Relaxed point defects in TiSi2 (P6222)

Each is one defect in a periodic cell, named by the atoms that it adds and removes. Nearby atoms may have rearranged, and its site needn't be the most stable one. Unless it was free, the lattice is the bulk crystal's, which may come from another functional.

One Ti vacancy (Si48Ti23), relaxed in r2SCAN:
71
Lattice="4.7079 8.1544 0 4.7079 -8.1544 0 0 0 -13.1103" pbc="T T T"
Si 4.696 -6.816 -13.095
Ti 4.708 -4.077 -13.109
Si 4.719 -1.338 -13.095
Si 1.2 -0.61 -10.972
Si 3.508 0.61 -10.972
Ti 5.865 -6.095 -10.905
Si 3.487 -4.739 -10.919
Si 5.929 -3.415 -10.919
Ti 3.551 -2.06 -10.905
Si 5.841 -0.652 -10.93
Si 8.283 0.652 -10.93
Ti 5.851 2.034 -10.934
Si 3.487 3.401 -10.934
Si 5.929 4.753 -10.934
Ti 3.565 6.121 -10.934
Ti 3.535 -6.116 -8.746
Si 5.926 -4.733 -8.733
Si 3.49 -3.421 -8.733
Ti 1.175 -2.034 -8.741
Ti 5.881 -2.038 -8.746
Si 3.576 -0.653 -8.733
Si 8.275 -0.659 -8.747
Si 1.132 0.653 -8.733
Si 5.849 0.659 -8.747
Ti 3.533 2.034 -8.741
Si 5.926 3.415 -8.741
Si 3.49 4.739 -8.741
Si 4.703 -6.835 -6.555
Si 2.354 -2.754 -6.555
Si 7.062 -2.761 -6.555
Si 4.712 -1.319 -6.555
Ti 2.354 0 -6.555
Ti 7.062 0 -6.555
Si 4.712 1.319 -6.556
Si 2.354 2.754 -6.555
Si 7.062 2.761 -6.555
Ti 4.708 4.077 -6.562
Si 4.703 6.835 -6.556
Ti 4.708 -4.077 -6.548
Si 3.49 -4.739 -4.369
Si 5.926 -3.415 -4.369
Ti 3.533 -2.034 -4.369
Si 1.132 -0.653 -4.377
Si 5.849 -0.659 -4.363
Si 3.576 0.653 -4.377
Si 8.275 0.659 -4.363
Ti 1.175 2.034 -4.369
Ti 5.881 2.038 -4.364
Si 3.49 3.421 -4.378
Si 5.926 4.733 -4.378
Ti 3.535 6.116 -4.364
Ti 3.565 -6.121 -2.176
Si 5.929 -4.753 -2.176
Si 3.487 -3.401 -2.176
Ti 5.851 -2.034 -2.176
Si 8.283 -0.652 -2.18
Si 5.841 0.652 -2.18
Ti 3.551 2.06 -2.205
Si 5.929 3.415 -2.191
Si 3.487 4.739 -2.191
Ti 5.865 6.095 -2.205
Si 3.508 -0.61 -2.139
Si 1.2 0.61 -2.139
Si 2.354 -2.799 0
Si 7.062 -2.759 0
Ti 7.062 0 0
Si 4.719 1.338 -0.016
Si 2.354 2.799 0
Si 7.062 2.759 0
Ti 4.708 4.077 -0.002
Si 4.696 6.816 -0.016

One Si vacancy (Si47Ti24), relaxed in r2SCAN:
71
Lattice="4.7079 8.1544 0 4.7079 -8.1544 0 0 0 -13.1103" pbc="T T T"
Ti 7.091 -0.011 -13.087
Si 7.114 2.71 -13.086
Si 1.126 -0.63 -10.96
Ti 5.844 -6.123 -10.94
Si 3.488 -4.744 -10.922
Si 5.909 -3.422 -10.924
Ti 3.523 -2.037 -10.93
Ti 8.204 -2.027 -10.932
Si 5.814 -0.655 -10.928
Si 3.553 0.651 -10.935
Ti 5.844 2.049 -10.916
Si 3.46 3.415 -10.929
Si 5.91 4.742 -10.933
Si 8.173 0.657 -10.816
Ti 3.528 2.041 -8.75
Ti 5.867 6.134 -8.764
Si 5.911 -4.736 -8.748
Si 3.483 -3.409 -8.743
Ti 5.87 -2.039 -8.737
Si 3.554 -0.656 -8.748
Si 8.254 -0.659 -8.728
Si 1.138 0.678 -8.742
Si 5.843 0.662 -8.731
Ti 8.23 2.051 -8.717
Si 5.915 3.428 -8.731
Si 3.481 4.742 -8.741
Si 4.708 -6.836 -6.555
Ti 4.708 -4.06 -6.555
Si 2.35 -2.746 -6.56
Si 7.066 -2.746 -6.55
Si 4.708 -1.304 -6.555
Ti 2.353 0.015 -6.563
Si 4.708 1.331 -6.555
Si 2.362 2.782 -6.565
Ti 4.708 4.096 -6.555
Si 4.708 6.85 -6.555
Ti 7.063 0.015 -6.548
Si 7.053 2.782 -6.545
Si 3.505 -4.736 -4.362
Si 5.933 -3.409 -4.367
Ti 3.546 -2.039 -4.373
Si 1.161 -0.659 -4.382
Si 5.862 -0.656 -4.362
Si 3.573 0.662 -4.379
Si 8.277 0.678 -4.368
Ti 5.887 2.041 -4.36
Ti 1.185 2.051 -4.393
Si 3.501 3.428 -4.379
Si 5.935 4.742 -4.37
Ti 3.549 6.134 -4.346
Si 1.242 0.657 -2.294
Ti 3.572 -6.123 -2.171
Si 5.927 -4.744 -2.188
Si 3.506 -3.422 -2.186
Ti 1.212 -2.027 -2.178
Ti 5.892 -2.037 -2.18
Si 3.602 -0.655 -2.182
Si 5.863 0.651 -2.175
Ti 3.572 2.049 -2.195
Si 5.956 3.415 -2.181
Si 3.506 4.742 -2.178
Si 8.29 -0.63 -2.15
Ti 4.708 -4.092 0
Si 2.369 -2.792 0
Si 7.047 -2.792 0
Si 4.708 -1.328 0
Ti 2.324 -0.011 -0.023
Si 4.708 1.279 0
Si 2.302 2.71 -0.024
Ti 4.708 3.999 0
Si 4.708 6.655 0
